Relaxed structures from a DFT study of the aqueous equilibrium [Co(H2O)6]³⁺ + C2H8N2 ⇌ [Co(C2H8N2)(H2O)4]³⁺ + 2 H2O; ligand, in any protonation state: ethylenediamine

They can include metastable forms and fragments. Learned potentials proposed many of the starting structures.

A dissolved species (2 C, 1 Co, 16 H, 2 N and 4 O atoms, charge +3, singlet), relaxed in B3LYP-D4 in a continuum of water:
25
pbc="F F F"
Co 0.422 -0.269 0.396
N -1.361 0.452 0.504
C -1.68 1.189 -0.75
C -1.079 0.384 -1.884
N 0.327 0.087 -1.496
H -1.45 1.061 1.326
H -2.018 -0.325 0.646
H -1.219 2.184 -0.683
H -2.767 1.305 -0.857
H -1.102 0.929 -2.838
H -1.603 -0.573 -2.007
H 0.933 0.893 -1.686
H 0.701 -0.704 -2.032
O 2.22 -1.046 0.223
O 0.525 -0.642 2.321
O -0.234 -2.072 0.181
O 1.143 1.5 0.673
H 2.854 -0.591 -0.36
H -0.991 -2.253 -0.407
H 0.806 1.977 1.454
H -0.116 -1.31 2.625
H 2.665 -1.135 1.085
H 0.484 -2.66 -0.117
H 0.428 0.122 2.917
H 2.114 1.497 0.767

A dissolved species (2 C, 1 Co, 18 H, 2 N and 5 O atoms, charge +3, singlet), relaxed in B3LYP-D4 in a continuum of water:
28
pbc="F F F"
Co -0.23 0.672 -0.842
N -0.128 -0.752 2.655
C 0.187 -1.922 1.788
C 1.165 -1.579 0.672
N 0.519 -1.1 -0.577
H 0.631 -0.569 3.322
H -0.984 -0.904 3.2
H -0.759 -2.301 1.377
H 0.618 -2.704 2.424
H 1.708 -2.5 0.41
H 1.91 -0.839 0.996
H -0.242 -1.741 -0.83
H 1.204 -1.187 -1.336
O -0.067 1.233 0.906
O -0.537 0.108 -2.718
O -1.067 2.412 -1.251
O -1.977 -0.034 -0.404
O 1.517 1.311 -1.362
H -0.229 0.121 2.045
H 0.803 1.64 1.044
H -1.411 0.353 -3.069
H 0.112 0.484 -3.339
H -0.942 3.02 -0.5
H -0.729 2.874 -2.039
H -2.18 0.086 0.542
H -2.685 0.435 -0.882
H 2.242 1.105 -0.742
H 1.551 2.277 -1.49

A dissolved species (2 C, 1 Co, 16 H, 2 N and 4 O atoms, charge +3, singlet), relaxed in B3LYP-D4 in a continuum of water:
25
pbc="F F F"
Co 0.172 0.579 -0.075
N -0.879 -0.324 1.265
C -0.646 -1.791 1.182
C -0.524 -2.126 -0.29
N 0.451 -1.158 -0.863
H -1.865 -0.103 1.088
H -0.649 0.035 2.198
H -1.472 -2.334 1.662
H 0.287 -2.015 1.716
H -1.482 -1.986 -0.808
H -0.177 -3.156 -0.454
H 0.371 -1.108 -1.885
H 1.414 -1.454 -0.661
O -0.103 2.314 0.808
O 1.25 1.512 -1.424
O -1.419 0.802 -1.146
O 1.709 0.345 1.07
H 0.196 3.055 0.25
H -1.009 2.537 1.088
H 0.909 1.476 -2.335
H 2.186 1.246 -1.478
H -1.318 0.636 -2.101
H -1.803 1.695 -1.073
H 2.565 0.196 0.628
H 1.837 1.127 1.639

A dissolved species (2 C, 1 Co, 16 H, 2 N and 4 O atoms, charge +3, singlet), relaxed in B3LYP-D4 in a continuum of water:
25
pbc="F F F"
Co 0.277 0.192 -0.51
N 0.923 -0.666 1.091
C -0.088 -0.535 2.174
C -1.444 -0.696 1.519
N -1.453 0.215 0.341
H 1.824 -0.264 1.374
H 1.087 -1.653 0.864
H 0.02 0.463 2.619
H 0.088 -1.293 2.95
H -2.267 -0.441 2.201
H -1.589 -1.722 1.153
H -1.653 1.178 0.634
H -2.191 -0.043 -0.324
O 2.077 0.197 -1.3
O -0.092 -1.543 -1.268
O 0.718 1.89 0.296
O -0.365 1.067 -2.144
H 2.056 0.433 -2.245
H -0.763 1.948 -2.031
H -1.004 -1.696 -1.579
H 0.148 2.643 0.054
H -1.008 0.547 -2.66
H 2.59 -0.629 -1.242
H 0.484 -1.747 -2.028
H 1.626 2.157 0.059

A dissolved species (2 C, 1 Co, 18 H, 2 N and 5 O atoms, charge +3, singlet), relaxed in B3LYP-D4 in a continuum of water:
28
pbc="F F F"
Co -0.806 -0.418 -0.546
N 1.658 -0.172 2.005
C 2.332 0.782 1.084
C 1.373 1.555 0.198
N 0.721 0.743 -0.862
H 1.007 0.307 2.638
H 2.347 -0.664 2.586
H 2.899 1.499 1.692
H 3.043 0.203 0.478
H 0.601 2.069 0.785
H 1.967 2.33 -0.311
H 1.43 0.161 -1.323
H 0.378 1.388 -1.582
O -0.397 -1.271 -2.233
O -2.348 -1.634 -0.373
O -1.161 0.371 1.181
O -1.965 0.918 -1.445
O 0.211 -1.677 0.342
H -1.679 -0.218 1.759
H -3.181 -1.214 -0.095
H -0.504 -0.72 -3.03
H 1.104 -0.89 1.441
H -2.718 1.231 -0.912
H -2.153 -2.324 0.286
H 0.786 -2.13 -0.295
H -0.966 -2.051 -2.373
H -2.355 0.599 -2.278
H -1.622 1.229 1.183

A dissolved species (2 C, 1 Co, 16 H, 2 N and 4 O atoms, charge +3, singlet), relaxed in B3LYP-D4 in a continuum of water:
25
pbc="F F F"
Co 0.435 -0.29 -0.308
N -1.379 -0.742 0.161
C -2.074 0.464 0.686
C -1.062 1.213 1.527
N 0.167 1.335 0.696
H -1.873 -1.129 -0.651
H -1.342 -1.48 0.873
H -2.399 1.067 -0.172
H -2.957 0.167 1.27
H -1.422 2.21 1.818
H -0.803 0.648 2.432
H 0.99 1.533 1.276
H 0.081 2.118 0.038
O 1.038 -1.165 1.305
O 0.696 -2.007 -1.23
O 2.278 0.167 -0.809
O -0.247 0.537 -1.917
H 2.916 0.232 -0.076
H 0.186 1.366 -2.195
H 1.292 -2.089 1.124
H -0.015 -2.324 -1.816
H 2.383 0.985 -1.327
H 1.802 -0.761 1.758
H -0.199 -0.053 -2.692
H 1.508 -2.002 -1.769

A dissolved species (2 C, 1 Co, 18 H, 2 N and 5 O atoms, charge +3, singlet), relaxed in B3LYP-D4 in a continuum of water:
28
pbc="F F F"
Co 0.888 0.35 0.576
N -2.052 0.327 -1.763
C -1.881 -1.103 -1.377
C -1.645 -1.283 0.117
N -0.215 -1.25 0.517
H -3 0.659 -1.545
H -1.902 0.469 -2.769
H -1.043 -1.512 -1.958
H -2.792 -1.639 -1.671
H -2.024 -2.276 0.399
H -2.197 -0.54 0.709
H 0.306 -1.906 -0.078
H -0.151 -1.635 1.465
O 2.154 1.858 0.694
O -0.505 1.438 0.052
O 2.351 -0.822 1.215
O 0.425 0.711 2.412
O 1.392 0.05 -1.262
H 1.892 2.526 1.353
H 2.299 2.342 -0.139
H -0.162 2.337 -0.076
H -1.372 0.925 -1.198
H 2.672 -1.485 0.578
H 3.133 -0.298 1.463
H -0.515 0.954 2.5
H 0.595 -0.004 3.052
H 2.354 0.09 -1.414
H 0.994 0.714 -1.853

A dissolved species (2 C, 1 Co, 18 H, 2 N and 5 O atoms, charge +3, quintet), relaxed in B3LYP-D4 in a continuum of water:
28
pbc="F F F"
Co 1.053 -1.103 -1.008
N -0.161 0.442 -0.146
C -1.101 0.077 0.932
C -2.024 1.2 1.382
N -1.309 2.276 2.136
H -0.674 0.859 -0.929
H 0.503 1.154 0.172
H -0.523 -0.312 1.782
H -1.741 -0.738 0.566
H -2.524 1.679 0.529
H -2.786 0.794 2.059
H -0.611 2.769 1.561
H -1.97 2.989 2.474
O 2.169 -2.172 -1.928
O -0.616 -1.479 -2.248
O 0.357 -2.555 0.253
O 1.692 0.51 -2.25
O 2.472 -0.602 0.474
H -0.819 1.901 2.961
H 2.701 -1.826 -2.666
H -0.811 -0.774 -2.888
H -1.453 -1.646 -1.781
H 0.531 -2.454 1.205
H -0.576 -2.818 0.172
H 2.18 1.219 -1.797
H 1 0.957 -2.767
H 2.89 0.268 0.358
H 2.148 -0.615 1.391

A dissolved species (2 C, 1 Co, 18 H, 2 N and 5 O atoms, charge +3, quintet), relaxed in B3LYP-D4 in a continuum of water:
28
pbc="F F F"
Co -0.063 0.198 1.297
N 0.757 -0.363 -0.591
C -0.146 -0.352 -1.747
C 0.566 -0.735 -3.04
N -0.246 -0.686 -4.188
H 1.544 0.272 -0.759
H 1.17 -1.294 -0.479
H -0.968 -1.058 -1.561
H -0.581 0.653 -1.85
H 1.053 -1.734 -3.005
H 1.438 -0.059 -3.244
H 0.103 -1.044 -5.087
H -1.183 -0.259 -4.183
O 1.943 0.076 2.058
O -0.703 0.862 3.229
O -0.353 -1.815 1.901
O -2.09 0.274 0.661
O 0.137 2.245 0.694
H -0.235 2.895 1.313
H -1.587 1.261 3.272
H 0.456 -2.324 2.072
H 2.022 0.186 3.02
H -2.313 0.984 0.038
H 2.588 0.694 1.676
H 1.041 2.549 0.514
H -0.683 0.198 3.938
H -0.918 -1.954 2.678
H -2.748 0.334 1.372

A dissolved species (2 C, 1 Co, 16 H, 2 N and 4 O atoms, charge +3, quintet), relaxed in B3LYP-D4 in a continuum of water:
25
pbc="F F F"
Co 0.066 -0.677 -0.379
N 0.197 0.08 1.579
C -0.396 1.436 1.642
C 0.032 2.18 0.393
N -0.343 1.348 -0.773
H 1.195 0.098 1.815
H -0.259 -0.565 2.232
H -0.072 1.959 2.554
H -1.49 1.325 1.671
H -0.442 3.171 0.332
H 1.124 2.313 0.376
H -1.349 1.409 -0.966
H 0.148 1.642 -1.623
O 0.499 -2.549 0.292
O -0.125 -1.115 -2.359
O -1.895 -1.086 -0.177
O 2.044 -0.407 -0.659
H 1.395 -2.722 0.633
H -0.125 -2.993 0.894
H -1.008 -1.055 -2.764
H 0.506 -0.727 -2.992
H -2.457 -0.635 0.477
H -2.216 -2.001 -0.265
H 2.506 -0.893 -1.363
H 2.469 0.464 -0.57

A dissolved species with 12 outer waters (2 C, 1 Co, 40 H, 2 N and 16 O atoms, charge +3, singlet), relaxed in B3LYP-D4 in a continuum of water:
61
pbc="F F F"
Co -0.619 0.823 -0.509
N -2.411 1.393 -0.969
C -2.488 1.704 -2.418
C -1.629 0.676 -3.125
N -0.323 0.651 -2.42
H -2.67 2.204 -0.401
H -3.061 0.639 -0.726
H -2.087 2.715 -2.569
H -3.53 1.681 -2.765
H -1.487 0.921 -4.188
H -2.075 -0.325 -3.051
H 0.259 1.428 -2.747
H 0.197 -0.213 -2.641
O 1.209 0.341 -0.034
O -1.072 0.998 1.402
O -1.214 -1.001 -0.53
O -0.075 2.683 -0.569
H 1.875 0.265 -0.774
H -1.866 -1.271 0.175
H 0.075 3.028 0.349
H -0.864 0.194 1.956
H 1.327 -0.463 0.555
H -0.494 -1.702 -0.556
H -0.599 1.767 1.822
H 0.802 2.809 -1.048
O 2.73 1.941 1.772
H 2.256 1.455 1.065
H 3.047 1.227 2.365
O -3.871 0.76 1.926
H -4.131 0.932 2.844
H -2.937 1.05 1.863
O 0.644 -2.868 -0.649
H 0.275 -3.781 -0.55
H 1.173 -2.678 0.154
O 1.385 -1.699 -2.989
H 1.472 -2.305 -3.739
H 1.174 -2.254 -2.198
O -0.423 -5.379 -0.482
H -1.375 -5.376 -0.67
H -0.351 -5.784 0.397
O -0.761 -1.239 2.855
H -0.899 -1.169 3.812
H -1.579 -1.645 2.483
O 0.352 3.134 2.055
H 1.288 2.82 2.166
H 0.204 3.874 2.664
O 2.165 2.933 -1.943
H 2.545 2.031 -2.031
H 2.847 3.459 -1.497
O 2.963 0.254 -2.036
H 3.858 -0.029 -1.796
H 2.549 -0.503 -2.524
O -2.965 -1.733 1.355
H -3.479 -0.917 1.586
H -3.607 -2.437 1.178
O 1.633 -1.667 1.625
H 2.357 -1.315 2.19
H 0.815 -1.614 2.172
O 3.557 -0.373 3.18
H 3.421 -0.435 4.139
H 4.487 -0.612 3.044

A dissolved species with 12 outer waters (2 C, 1 Co, 40 H, 2 N and 16 O atoms, charge +3, singlet), relaxed in B3LYP-D4 in a continuum of water:
61
pbc="F F F"
Co 0.113 -0.509 0.212
N -1.219 -1.502 1.202
C -0.868 -2.943 1.207
C -0.289 -3.265 -0.156
N 0.729 -2.224 -0.448
H -2.114 -1.353 0.729
H -1.323 -1.16 2.17
H -1.753 -3.556 1.431
H -0.12 -3.105 1.995
H -1.064 -3.205 -0.932
H 0.163 -4.266 -0.186
H 0.915 -2.172 -1.458
H 1.614 -2.445 0.018
O -0.562 1.188 0.925
O 1.482 0.47 -0.789
O -1.123 -0.393 -1.258
O 1.294 -0.71 1.726
H -0.236 1.985 0.429
H -1.563 1.279 0.962
H 1.189 0.783 -1.684
H 2.305 -0.061 -0.983
H -0.757 -0.854 -2.062
H -1.282 0.557 -1.555
H 2.286 -0.681 1.552
H 1.103 -0.061 2.449
O 0.217 -1.487 -3.291
H -0.23 -1.872 -4.06
H 0.537 -0.602 -3.573
O 3.887 -0.807 1.338
H 3.97 -0.85 0.355
H 4.36 -0.002 1.602
O -1.564 2.04 -2.183
H -1.113 2.669 -1.581
H -2.536 2.127 -2.01
O -4.033 -0.463 2.736
H -3.252 -0.575 3.327
H -4.767 -0.216 3.319
O 0.805 1.19 -3.324
H 1.352 1.823 -3.813
H -0.075 1.607 -3.215
O -3.18 1.51 1.12
H -3.31 2.335 1.614
H -3.551 0.795 1.708
O -4.166 1.936 -1.428
H -3.929 1.778 -0.483
H -4.723 2.729 -1.424
O -1.647 -0.737 4.07
H -1.371 -1.423 4.696
H -0.93 -0.063 4.065
O 0.105 3.418 -0.421
H -0.074 4.257 0.032
H 1.006 3.499 -0.774
O 0.341 1.077 3.521
H 0.801 1.782 4.002
H -0.045 1.484 2.717
O 3.69 -0.9 -1.378
H 3.537 -1.76 -1.8
H 4.276 -0.387 -1.993
O 5.213 0.591 -3.052
H 6.096 0.226 -3.225
H 5.383 1.475 -2.688
